Relaxed structures: P63/mmc MoTe2(0001) on F-43m BeSe(110)

10 cells of MoTe2(0001) on 6 of BeSe(110), with [1-100] along [1-1-2]; the film is strained by +2.8% and +0.7% in the plane and −1.2% along its normal. The learned potential PET-MAD placed the film on the substrate, for up to three pairs of terminations. DFT then relaxed up to 6 Å on each side of the interface, with the rest of the substrate held and the rest of the film rigid, and the same atoms of each slab alone.

The interface (60 Be, 40 Mo, 60 Se and 80 Te atoms), relaxed in r2SCAN+rVV10:
240
Lattice="3.6455 5.1555 0 -14.582 10.311 0 0 0 57.6" pbc="T T F"
Se 0.002 1.208 6.553
Se -7.289 6.363 6.553
Se -3.643 6.363 6.553
Se 0.002 6.363 6.553
Se -10.934 11.519 6.553
Se -7.289 11.519 6.553
Be -1.821 2.209 7.101
Be -9.112 7.365 7.101
Be -5.466 7.365 7.101
Be -1.821 7.365 7.101
Be -12.757 12.52 7.101
Be -9.112 12.52 7.101
Be 0.003 0.011 8.431
Be -7.288 5.167 8.431
Be -3.643 5.167 8.431
Be 0.003 5.167 8.431
Be -10.934 10.322 8.431
Be -7.288 10.322 8.431
Se -5.467 3.871 8.493
Se -1.821 3.871 8.493
Se 1.824 3.871 8.493
Se -12.758 9.027 8.493
Se -9.112 9.027 8.493
Se -5.467 9.027 8.493
Se 0.001 1.28 10.301
Be -1.821 2.573 10.322
Se -7.29 6.436 10.301
Se -3.645 6.436 10.301
Se 0.001 6.436 10.301
Be -9.112 7.729 10.322
Be -5.467 7.729 10.322
Be -1.821 7.729 10.322
Se -10.936 11.591 10.301
Se -7.29 11.591 10.301
Be -12.758 12.884 10.322
Be -9.112 12.884 10.322
Be 0 0 12.122
Se -5.468 3.867 12.122
Se -1.823 3.867 12.122
Se 1.823 3.867 12.122
Be -7.291 5.155 12.122
Be -3.646 5.155 12.122
Be 0 5.155 12.122
Se -12.759 9.022 12.122
Se -9.114 9.022 12.122
Se -5.468 9.022 12.122
Be -10.937 10.311 12.122
Be -7.291 10.311 12.122
Se 0 1.289 13.945
Be -1.823 2.578 13.945
Be 1.823 2.578 13.945
Se -7.291 6.444 13.945
Se -3.646 6.444 13.945
Se 0 6.444 13.945
Be -9.114 7.733 13.945
Be -5.468 7.733 13.945
Be -1.823 7.733 13.945
Se -10.937 11.6 13.945
Se -7.291 11.6 13.945
Be -9.114 12.889 13.945
Be 0 0 15.767
Se -5.468 3.867 15.767
Se -1.823 3.867 15.767
Se 1.823 3.867 15.767
Be -7.291 5.155 15.767
Be -3.646 5.155 15.767
Be 0 5.155 15.767
Se -12.759 9.022 15.767
Se -9.114 9.022 15.767
Se -5.468 9.022 15.767
Be -10.937 10.311 15.767
Be -7.291 10.311 15.767
Se 0 1.289 17.59
Be -1.823 2.578 17.59
Be 1.823 2.578 17.59
Se -7.291 6.444 17.59
Se -3.646 6.444 17.59
Se 0 6.444 17.59
Be -9.114 7.733 17.59
Be -5.468 7.733 17.59
Be -1.823 7.733 17.59
Se -10.937 11.6 17.59
Se -7.291 11.6 17.59
Be -9.114 12.889 17.59
Se -1.822 3.859 19.412
Se 1.824 3.858 19.408
Be -3.648 5.149 19.391
Be 0.001 5.152 19.391
Se -9.113 9.012 19.415
Se -5.471 9.014 19.412
Se -1.826 9.011 19.412
Be -10.934 10.306 19.393
Be -7.292 10.308 19.395
Be -3.648 10.306 19.392
Se -9.113 14.17 19.416
Be -10.935 15.463 19.393
Se 0.003 1.297 21.224
Se -7.294 6.448 21.224
Se -3.655 6.448 21.221
Se 0.003 6.456 21.22
Se -10.93 11.606 21.222
Se -7.292 11.612 21.224
Be -1.82 2.59 21.279
Be -9.112 7.743 21.284
Be -5.476 7.742 21.275
Be -1.831 7.734 21.274
Be -12.752 12.893 21.265
Be -9.11 12.901 21.286
Be -3.657 4.812 22.633
Be 0.01 4.817 22.623
Be -10.931 9.972 22.636
Be -7.298 9.984 22.645
Be -3.652 9.965 22.634
Be -10.926 15.127 22.636
Se -1.82 3.811 23.14
Se 1.833 3.784 23.129
Se -1.834 8.931 23.144
Se -5.482 8.953 23.139
Se -9.111 8.948 23.153
Se -9.105 14.107 23.16
Te -7.762 6.827 26.601
Te -10.729 8.906 26.623
Te -7.419 10.451 26.594
Te -10.379 12.509 26.625
Te -1.975 2.696 26.732
Te 1.28 4.274 26.727
Te -4.839 4.775 26.699
Te -1.58 6.315 26.696
Te -4.463 8.366 26.667
Te -13.663 10.977 26.654
Mo -5.72 6.681 28.425
Mo -8.633 8.73 28.36
Mo -5.349 10.289 28.381
Mo -11.571 10.796 28.402
Mo -8.287 12.335 28.374
Mo -11.192 14.399 28.43
Mo 0.103 2.533 28.476
Mo -2.791 4.619 28.484
Mo 0.46 6.16 28.505
Mo -2.422 8.219 28.46
Te -10.703 8.883 30.142
Te -7.433 10.441 30.137
Te 1.337 4.242 30.238
Te -4.885 4.8 30.226
Te -7.811 6.85 30.16
Te -4.524 8.409 30.189
Te -13.612 10.934 30.211
Te -10.335 12.486 30.172
Te -1.956 2.715 30.261
Te -1.607 6.336 30.263
Te 0.121 2.562 33.637
Te -2.796 4.625 33.637
Te 0.485 6.171 33.637
Te -5.712 6.687 33.637
Te -2.431 8.234 33.637
Te -8.629 8.749 33.637
Te -5.348 10.296 33.637
Te -11.545 10.811 33.637
Te -8.264 12.358 33.637
Te -11.18 14.42 33.637
Mo -1.948 2.728 35.413
Mo 1.333 4.274 35.413
Mo -4.864 4.79 35.413
Mo -1.583 6.337 35.413
Mo -7.78 6.852 35.413
Mo -4.5 8.399 35.413
Mo -10.697 8.914 35.413
Mo -7.416 10.461 35.413
Mo -13.613 10.977 35.413
Mo -10.332 12.523 35.413
Te 0.123 2.564 37.189
Te -2.793 4.626 37.189
Te 0.488 6.173 37.189
Te -5.71 6.689 37.189
Te -2.429 8.235 37.189
Te -8.626 8.751 37.189
Te -5.345 10.297 37.189
Te -11.542 10.813 37.189
Te -8.261 12.36 37.189
Te -11.178 14.422 37.189
Te -1.949 2.728 40.675
Te 1.332 4.274 40.675
Te -4.865 4.79 40.675
Te -1.584 6.337 40.675
Te -7.782 6.852 40.675
Te -4.501 8.399 40.675
Te -10.698 8.914 40.675
Te -7.417 10.461 40.675
Te -13.614 10.976 40.675
Te -10.334 12.523 40.675
Mo 0.12 2.563 42.452
Mo -2.796 4.626 42.452
Mo 0.485 6.172 42.452
Mo -5.713 6.688 42.452
Mo -2.432 8.235 42.452
Mo -8.629 8.75 42.452
Mo -5.348 10.297 42.452
Mo -11.545 10.812 42.452
Mo -8.264 12.359 42.452
Mo -11.181 14.421 42.452
Te -1.948 2.727 44.226
Te 1.333 4.274 44.226
Te -4.864 4.79 44.226
Te -1.583 6.336 44.226
Te -7.78 6.852 44.226
Te -4.499 8.399 44.226
Te -10.697 8.914 44.226
Te -7.416 10.461 44.226
Te -13.613 10.976 44.226
Te -10.332 12.523 44.226
Te 0.131 2.578 47.61
Te -2.785 4.64 47.61
Te 0.496 6.186 47.61
Te -5.702 6.702 47.61
Te -2.421 8.248 47.61
Te -8.618 8.764 47.61
Te -5.337 10.311 47.61
Te -11.534 10.826 47.61
Te -8.254 12.373 47.61
Te -11.17 14.435 47.61
Mo -1.94 2.74 49.381
Mo 1.341 4.287 49.381
Mo -4.856 4.803 49.381
Mo -1.576 6.349 49.381
Mo -7.773 6.865 49.381
Mo -4.492 8.412 49.381
Mo -10.689 8.927 49.381
Mo -7.408 10.474 49.381
Mo -13.606 10.989 49.381
Mo -10.325 12.536 49.381
Te 0.134 2.576 51.153
Te -2.782 4.638 51.153
Te 0.498 6.185 51.153
Te -5.699 6.7 51.153
Te -2.418 8.247 51.153
Te -8.615 8.762 51.153
Te -5.334 10.309 51.153
Te -11.532 10.825 51.153
Te -8.251 12.371 51.153
Te -11.167 14.434 51.153

The strained slab of P63/mmc MoTe2(0001) alone (40 Mo and 80 Te atoms), relaxed in r2SCAN+rVV10:
120
Lattice="3.6455 5.1555 0 -14.582 10.311 0 0 0 38.4" pbc="T T F"
Te -1.964 2.708 6.976
Te 1.317 4.255 6.975
Te -4.881 4.771 6.976
Te -1.6 6.316 6.976
Te -7.798 6.834 6.976
Te -4.517 8.38 6.976
Te -10.714 8.896 6.975
Te -7.434 10.443 6.976
Te -13.63 10.957 6.975
Te -10.349 12.504 6.975
Mo 0.106 2.546 8.747
Mo -2.811 4.608 8.748
Mo 0.47 6.155 8.747
Mo -5.728 6.671 8.748
Mo -2.446 8.217 8.747
Mo -8.644 8.734 8.748
Mo -5.364 10.28 8.748
Mo -11.56 10.796 8.747
Mo -8.28 12.343 8.748
Mo -11.195 14.405 8.748
Te -1.964 2.712 10.52
Te 1.316 4.258 10.52
Te -4.882 4.774 10.52
Te -1.6 6.321 10.52
Te -7.798 6.837 10.52
Te -4.518 8.384 10.519
Te -10.714 8.9 10.52
Te -7.434 10.447 10.52
Te -13.63 10.961 10.52
Te -10.349 12.508 10.52
Te 0.118 2.562 13.909
Te -2.799 4.625 13.909
Te 0.482 6.171 13.909
Te -5.715 6.687 13.909
Te -2.434 8.233 13.909
Te -8.632 8.749 13.909
Te -5.351 10.296 13.909
Te -11.548 10.811 13.909
Te -8.267 12.358 13.909
Te -11.183 14.42 13.909
Mo -1.951 2.728 15.685
Mo 1.33 4.274 15.685
Mo -4.867 4.79 15.685
Mo -1.586 6.336 15.685
Mo -7.783 6.852 15.685
Mo -4.503 8.399 15.685
Mo -10.7 8.914 15.685
Mo -7.419 10.461 15.685
Mo -13.616 10.976 15.685
Mo -10.335 12.523 15.685
Te 0.12 2.564 17.462
Te -2.796 4.626 17.462
Te 0.485 6.173 17.462
Te -5.713 6.688 17.462
Te -2.432 8.235 17.462
Te -8.629 8.751 17.462
Te -5.348 10.297 17.462
Te -11.545 10.813 17.462
Te -8.264 12.359 17.462
Te -11.181 14.421 17.462
Te -1.952 2.728 20.948
Te 1.329 4.274 20.948
Te -4.868 4.79 20.948
Te -1.587 6.336 20.948
Te -7.785 6.852 20.948
Te -4.504 8.399 20.948
Te -10.701 8.914 20.948
Te -7.42 10.461 20.948
Te -13.617 10.976 20.948
Te -10.337 12.523 20.948
Mo 0.117 2.563 22.724
Mo -2.799 4.625 22.724
Mo 0.482 6.172 22.724
Mo -5.716 6.688 22.724
Mo -2.435 8.234 22.724
Mo -8.632 8.75 22.724
Mo -5.351 10.296 22.724
Mo -11.548 10.812 22.724
Mo -8.268 12.359 22.724
Mo -11.184 14.421 22.724
Te -1.95 2.727 24.499
Te 1.33 4.274 24.499
Te -4.867 4.789 24.499
Te -1.586 6.336 24.499
Te -7.783 6.852 24.499
Te -4.502 8.398 24.499
Te -10.7 8.914 24.499
Te -7.419 10.46 24.499
Te -13.616 10.976 24.499
Te -10.335 12.523 24.499
Te 0.128 2.577 27.883
Te -2.788 4.639 27.883
Te 0.493 6.186 27.883
Te -5.705 6.702 27.883
Te -2.424 8.248 27.883
Te -8.621 8.764 27.883
Te -5.34 10.31 27.883
Te -11.537 10.826 27.883
Te -8.257 12.373 27.883
Te -11.173 14.435 27.883
Mo -1.943 2.74 29.653
Mo 1.338 4.287 29.653
Mo -4.859 4.802 29.653
Mo -1.579 6.349 29.653
Mo -7.776 6.865 29.653
Mo -4.495 8.411 29.653
Mo -10.692 8.927 29.653
Mo -7.411 10.473 29.653
Mo -13.609 10.989 29.653
Mo -10.328 12.536 29.653
Te 0.131 2.576 31.425
Te -2.785 4.638 31.425
Te 0.496 6.184 31.425
Te -5.702 6.7 31.425
Te -2.421 8.247 31.425
Te -8.618 8.762 31.425
Te -5.337 10.309 31.425
Te -11.535 10.824 31.425
Te -8.254 12.371 31.425
Te -11.17 14.433 31.425
